Relaxed crystal structures

Ca2MgIr2 (C2/c), relaxed in r2SCAN:
{"group": "C2/c", "cell": {"a": 9.796, "b": 5.671, "c": 8.047, "beta": 103.66}, "sites": [["Ca", "8f", 0.3504, 0.1416, 0.3514], ["Ir", "8f", 0.139, 0.1461, 0.0089], ["Mg", "4e", 0, 0.1103, 0.25]]}

Ca2Ir2Be (C2/c), relaxed in r2SCAN:
{"group": "C2/c", "cell": {"a": 9.314, "b": 5.698, "c": 7.33, "beta": 100.52}, "sites": [["Ca", "8f", 0.3495, 0.1299, 0.3522], ["Ir", "8f", 0.1282, 0.1348, 0.0087], ["Be", "4e", 0, 0.0647, 0.25]]}

Ca2Ir2B (C2/c), relaxed in r2SCAN:
{"group": "C2/c", "cell": {"a": 10.074, "b": 5.751, "c": 6.304, "beta": 99.42}, "sites": [["Ca", "8f", 0.36, 0.1308, 0.3841], ["Ir", "8f", 0.1233, 0.1248, 0.0184], ["B", "4e", 0, 0.0336, 0.25]]}

LiCa2Ir2 (C2/c), relaxed in r2SCAN:
{"group": "C2/c", "cell": {"a": 8.637, "b": 5.652, "c": 8.571, "beta": 102.43}, "sites": [["Ca", "8f", 0.3465, 0.1312, 0.3483], ["Ir", "8f", 0.1293, 0.125, 0.0083], ["Li", "4e", 0, 0.1051, 0.25]]}

Ti2Ir2Al (I4/mmm), relaxed in r2SCAN:
{"group": "I4/mmm", "cell": {"a": 3.027, "c": 15.787}, "sites": [["Al", "2a", 0, 0, 0], ["Ir", "4e", 0, 0, 0.4043], ["Ti", "4e", 0, 0, 0.1956]]}
